Relaxed structures: RbPb2AsBr2

In RbPb2AsBr2, every Pb atom was replaced by Ge, Sr or Sn. Each began in the structure of RbPb2AsBr2, and the atoms and the lattice relaxed within its symmetry.

RbPb2AsBr2 (P-6m2), relaxed in PBEsol (our DFT code):
{"group": "P-6m2", "cell": {"a": 4.284, "c": 12.256}, "sites": [["As", "1a", 0, 0, 0], ["Br", "2i", "2/3", "1/3", 0.3184], ["Pb", "2h", "1/3", "2/3", 0.1391], ["Rb", "1d", "1/3", "2/3", 0.5]]}

RbPb2AsBr2 (P-6m2), relaxed in PBE (VASP):
{"group": "P-6m2", "cell": {"a": 4.389, "c": 12.494}, "sites": [["As", "1a", 0, 0, 0], ["Br", "2i", "2/3", "1/3", 0.3182], ["Pb", "2h", "1/3", "2/3", 0.1377], ["Rb", "1d", "1/3", "2/3", 0.5]]}

RbPb2AsBr2 (P-6m2), relaxed in rev-vdW-DF2 (CP2K):
{"group": "P-6m2", "cell": {"a": 4.378, "c": 12.537}, "sites": [["As", "1a", 0, 0, 0], ["Br", "2i", "2/3", "1/3", 0.3215], ["Pb", "2h", "1/3", "2/3", 0.1398], ["Rb", "1d", "1/3", "2/3", 0.5]]}

RbGe2AsBr2 (P-6m2), relaxed in r2SCAN (our DFT code):
{"group": "P-6m2", "cell": {"a": 4.059, "c": 11.913}, "sites": [["As", "1a", 0, 0, 0], ["Br", "2i", "2/3", "1/3", 0.3025], ["Ge", "2h", "1/3", "2/3", 0.1275], ["Rb", "1d", "1/3", "2/3", 0.5]]}

RbSr2AsBr2 (P-6m2), relaxed in r2SCAN (our DFT code):
{"group": "P-6m2", "cell": {"a": 4.476, "c": 12.292}, "sites": [["As", "1a", 0, 0, 0], ["Br", "2i", "2/3", "1/3", 0.3173], ["Rb", "1d", "1/3", "2/3", 0.5], ["Sr", "2h", "1/3", "2/3", 0.1393]]}

RbSn2AsBr2 (P-6m2), relaxed in PBE (VASP):
{"group": "P-6m2", "cell": {"a": 4.31, "c": 12.41}, "sites": [["As", "1a", 0, 0, 0], ["Br", "2i", "2/3", "1/3", 0.3149], ["Rb", "1d", "1/3", "2/3", 0.5], ["Sn", "2h", "1/3", "2/3", 0.1355]]}

RbSn2AsBr2 (P-6m2), relaxed in rev-vdW-DF2 (CP2K):
{"group": "P-6m2", "cell": {"a": 4.305, "c": 12.455}, "sites": [["As", "1a", 0, 0, 0], ["Br", "2i", "2/3", "1/3", 0.3183], ["Rb", "1d", "1/3", "2/3", 0.5], ["Sn", "2h", "1/3", "2/3", 0.1376]]}

RbSn2AsBr2 (P-6m2), held on the lattice of RbPb2AsBr2, relaxed in PBEsol (our DFT code):
{"group": "P-6m2", "cell": {"a": 4.284, "c": 12.256}, "sites": [["As", "1a", 0, 0, 0], ["Br", "2i", "2/3", "1/3", 0.314], ["Rb", "1d", "1/3", "2/3", 0.5], ["Sn", "2h", "1/3", "2/3", 0.1358]]}

RbSn2AsBr2 (P-6m2), held on the lattice of RbPb2AsBr2, relaxed in r2SCAN (our DFT code):
{"group": "P-6m2", "cell": {"a": 4.335, "c": 12.441}, "sites": [["As", "1a", 0, 0, 0], ["Br", "2i", "2/3", "1/3", 0.3152], ["Rb", "1d", "1/3", "2/3", 0.5], ["Sn", "2h", "1/3", "2/3", 0.1343]]}
